Relaxed structures: In0.9375Al0.0625As0.3125P0.6875/CdS0.9375Se0.0625 on InP(110)

Each layer is strained to the substrate's lattice, and an alloy is one quasirandom cell.

Bulk In0.9375Al0.0625As0.3125P0.6875, strained in its (110) plane (1 Al, 5 As, 15 In and 11 P atoms), relaxed in r2SCAN+rVV10:
32
Lattice="8.3226 0 0 0 11.77 0 0 0 8.404" pbc="T T T"
As 2.082 4.413 1.034
P 6.236 4.438 1.041
In 8.295 5.929 1.024
P 6.246 10.291 1.038
In 4.142 11.697 1.024
In 4.183 5.958 1.068
P 2.082 10.202 1.143
In 0.023 11.721 1.068
As 4.173 1.434 3.146
P 8.311 1.426 3.145
In 2.037 2.91 3.15
In 6.285 2.957 3.109
As 0.096 7.479 3.141
P 4.063 7.478 3.141
Al 2.125 8.88 3.146
In 6.201 8.885 3.152
In 4.144 5.996 5.232
P 2.082 10.203 5.162
In 0.017 11.731 5.236
As 2.083 4.409 5.27
As 6.235 4.434 5.259
In 0.012 5.968 5.279
P 6.246 10.291 5.266
In 4.148 11.707 5.281
P 0 1.396 7.36
P 4.161 1.401 7.36
In 2.083 2.853 7.356
In 6.238 2.897 7.394
P 4.167 7.391 7.362
P 8.318 7.397 7.363
In 2.079 8.841 7.36
In 6.245 8.847 7.354

A superlattice of the two layers (2 Al, 10 As, 32 Cd, 30 In, 22 P, 30 S and 2 Se atoms), relaxed in r2SCAN:
128
Lattice="8.3226 0 0 0 11.77 0 0 0 33.4151" pbc="T T T"
As 2.083 4.475 0.985
P 6.235 4.542 1.043
P 6.247 10.348 1.034
In 8.309 5.972 1.098
In 0.018 11.75 1.147
In 4.149 11.733 1.073
In 4.166 5.994 1.171
P 2.083 10.272 1.175
P 8.311 1.543 3.148
As 4.175 1.552 3.131
In 2.037 3.031 3.131
In 6.287 3.079 3.107
As 0.098 7.603 3.144
P 4.063 7.601 3.161
Al 2.129 9.005 3.18
In 6.201 9.011 3.176
In 0.016 0.079 5.241
In 4.142 6.102 5.242
P 2.082 10.322 5.186
In 4.149 0.058 5.276
As 2.082 4.513 5.271
As 6.235 4.542 5.268
In 0.011 6.076 5.276
P 6.246 10.409 5.29
P 0.002 1.515 7.36
P 4.161 1.517 7.36
In 2.084 2.97 7.368
In 6.238 3.009 7.402
P 4.168 7.503 7.363
P 8.319 7.505 7.363
In 2.079 8.949 7.369
In 6.247 8.957 7.37
In 4.143 0.044 9.428
In 8.296 6.038 9.429
In 0.023 0.067 9.464
As 2.082 4.519 9.46
P 6.236 4.55 9.45
In 4.182 6.065 9.466
P 2.082 10.321 9.541
P 6.247 10.406 9.453
P 8.311 1.54 11.538
In 6.285 3.071 11.518
As 0.099 7.589 11.544
P 4.064 7.594 11.527
Al 2.128 8.993 11.529
As 4.174 1.544 11.556
In 2.038 3.022 11.587
In 6.204 8.997 11.564
P 2.083 10.32 13.531
In 0.02 0.078 13.624
In 4.139 6.122 13.618
In 4.145 0.056 13.7
As 2.082 4.53 13.711
As 6.235 4.564 13.661
In 0.013 6.097 13.696
P 6.246 10.405 13.684
In 2.078 8.87 15.647
P 0.005 1.48 15.746
In 2.084 2.911 15.75
In 6.238 2.913 15.698
In 6.245 8.87 15.699
P 4.157 1.479 15.795
P 0.001 7.455 15.82
P 4.161 7.452 15.77
Cd 4.162 5.853 17.725
S 2.082 4.333 17.845
S 6.241 4.318 17.825
Cd 0 5.845 17.76
S 2.08 10.226 17.814
S 6.243 10.229 17.843
Cd 0 11.748 17.775
Cd 4.162 11.74 17.814
Cd 6.242 8.629 19.833
S 0.009 1.381 19.911
S 4.152 1.386 19.934
Cd 2.08 2.848 19.919
Cd 6.243 2.831 19.916
S 0.018 7.211 19.917
S 4.143 7.207 19.896
Cd 2.081 8.701 19.881
S 2.081 4.309 21.992
S 6.241 4.304 21.989
Cd 4.162 5.775 21.995
Cd 8.321 5.77 22.006
S 2.08 10.169 21.969
Se 6.242 10.178 21.96
Cd 0.058 11.705 21.995
Cd 4.102 11.701 22.007
S 0.006 1.37 24.09
S 4.155 1.373 24.092
Cd 2.08 2.838 24.062
Cd 6.242 2.831 24.066
S 0.014 7.232 24.083
S 4.147 7.229 24.082
Cd 2.081 8.721 24.066
Cd 6.241 8.664 24.106
S 2.081 4.308 26.124
S 6.241 4.3 26.148
Cd 0.003 5.758 26.15
S 6.242 10.189 26.134
Cd 4.158 5.763 26.158
S 2.08 10.179 26.157
Cd 4.158 11.649 26.152
Cd 0.002 11.653 26.16
Cd 6.241 8.648 28.148
S 0.008 1.374 28.228
S 4.152 1.377 28.209
Cd 2.08 2.843 28.183
Cd 6.242 2.83 28.227
S 0.016 7.224 28.223
S 4.144 7.222 28.24
Cd 2.08 8.718 28.247
S 2.082 4.303 30.255
S 6.239 4.287 30.309
Cd 4.166 5.763 30.33
Cd 8.316 5.753 30.298
S 2.077 10.179 30.336
Se 6.243 10.181 30.275
Cd 0.052 11.706 30.322
Cd 4.107 11.695 30.286
S 0.01 7.288 32.344
S 4.167 1.387 32.38
S 8.317 1.388 32.432
Cd 2.084 2.883 32.364
S 4.151 7.287 32.394
Cd 6.237 2.945 32.49
Cd 2.077 8.821 32.512
Cd 6.246 8.765 32.497
